Relaxed structures from a DFT study of H2 adsorbed on Si-terminated TiSi(210) (axes b < c < a)

They can include metastable forms and reference structures, such as a clean host or a free molecule. Learned potentials proposed many of the starting structures, and made any amorphous part.

A slab (H2Si32Ti32), relaxed in rev-vdW-DF2 with the first 36 atoms held:
66
Lattice="10.9641 0 0 -4.5495 8.8918 0 0 0 22.5" pbc="T T F"
Si -0.157 1.901 6
Si 4.657 3.206 6
Si -2.432 6.347 6
Si 2.382 7.652 6
Ti 2.087 3.151 6.142
Ti 6.984 4.295 6.142
Ti -0.188 7.597 6.142
Ti 4.709 8.741 6.142
Ti 1.447 0.019 6.636
Ti 6.344 1.162 6.636
Ti -0.828 4.465 6.636
Ti 4.069 5.608 6.636
Si 3.774 1.107 6.778
Si 8.588 2.413 6.778
Si 1.499 5.553 6.778
Si 6.313 6.859 6.778
Si 8.401 0.67 8.426
Si 2.251 1.975 8.426
Si 6.126 5.116 8.426
Si -0.024 6.421 8.426
Ti -0.319 1.92 8.568
Ti 4.578 3.064 8.568
Ti -2.594 6.366 8.568
Ti 2.303 7.51 8.568
Ti 7.73 3.234 9.062
Ti 1.663 4.377 9.062
Ti 5.455 7.68 9.062
Ti -0.612 8.823 9.062
Si 6.182 1.181 9.204
Si -0.907 4.322 9.204
Si 3.907 5.627 9.204
Si -3.182 8.768 9.204
Si -0.155 0.744 10.852
Si 3.72 3.885 10.852
Si -2.43 5.19 10.852
Si 1.445 8.331 10.852
Ti 8.229 0.696 11.038
Ti 2.175 1.819 11.041
Ti 5.955 5.142 11.038
Ti -0.101 6.266 11.033
Ti 5.317 1.997 11.511
Ti -0.744 3.145 11.51
Ti 3.041 6.444 11.512
Ti -3.025 7.585 11.507
Si 7.62 3.137 11.627
Si 1.52 4.341 11.637
Si 5.344 7.584 11.627
Si -0.754 8.785 11.627
Ti -0.209 0.624 13.353
Ti 3.596 3.903 13.354
Ti -2.489 5.071 13.351
Ti 1.316 8.356 13.352
Si 1.312 2.715 13.524
Si 6.179 3.914 13.527
Si -0.963 7.16 13.515
Si 3.906 8.361 13.525
Ti 2.943 0.818 13.773
Ti 7.868 1.902 13.77
Ti 0.675 5.27 13.818
Ti 5.597 6.348 13.768
Si 5.24 1.828 14.188
Si -0.939 3.165 14.174
Si 2.984 6.271 14.175
Si -3.204 7.624 14.184
H 0.248 5.062 15.793
H 0.819 5.619 15.815

A slab (H2Si32Ti32), relaxed in rev-vdW-DF2 with the first 36 atoms held:
66
Lattice="10.9641 0 0 -4.5495 8.8918 0 0 0 22.5" pbc="T T F"
Si -0.157 1.901 6
Si 4.657 3.206 6
Si -2.432 6.347 6
Si 2.382 7.652 6
Ti 2.087 3.151 6.142
Ti 6.984 4.295 6.142
Ti -0.188 7.597 6.142
Ti 4.709 8.741 6.142
Ti 1.447 0.019 6.636
Ti 6.344 1.162 6.636
Ti -0.828 4.465 6.636
Ti 4.069 5.608 6.636
Si 3.774 1.107 6.778
Si 8.588 2.413 6.778
Si 1.499 5.553 6.778
Si 6.313 6.859 6.778
Si 8.401 0.67 8.426
Si 2.251 1.975 8.426
Si 6.126 5.116 8.426
Si -0.024 6.421 8.426
Ti -0.319 1.92 8.568
Ti 4.578 3.064 8.568
Ti -2.594 6.366 8.568
Ti 2.303 7.51 8.568
Ti 7.73 3.234 9.062
Ti 1.663 4.377 9.062
Ti 5.455 7.68 9.062
Ti -0.612 8.823 9.062
Si 6.182 1.181 9.204
Si -0.907 4.322 9.204
Si 3.907 5.627 9.204
Si -3.182 8.768 9.204
Si -0.155 0.744 10.852
Si 3.72 3.885 10.852
Si -2.43 5.19 10.852
Si 1.445 8.331 10.852
Ti 8.224 0.697 11.043
Ti 2.175 1.818 11.039
Ti 5.952 5.147 11.032
Ti -0.098 6.263 11.039
Ti 5.314 1.999 11.504
Ti -0.754 3.141 11.507
Ti 3.043 6.442 11.5
Ti -3.027 7.59 11.506
Si 7.616 3.14 11.625
Si 1.518 4.338 11.623
Si 5.339 7.587 11.626
Si -0.75 8.786 11.629
Ti 3.586 3.895 13.345
Ti -0.217 0.625 13.354
Ti -2.495 5.072 13.352
Ti 1.3 8.355 13.435
Si 1.293 2.723 13.521
Si 6.175 3.923 13.511
Si -0.987 7.161 13.506
Si 3.904 8.358 13.53
Ti 2.917 0.827 13.753
Ti 7.86 1.907 13.766
Ti 0.657 5.261 13.761
Ti 5.593 6.351 13.764
Si 2.99 6.24 14.144
Si 5.209 1.867 14.16
Si -0.945 3.182 14.188
Si -3.213 7.627 14.188
H 1.337 7.845 15.343
H 1.119 8.629 15.384
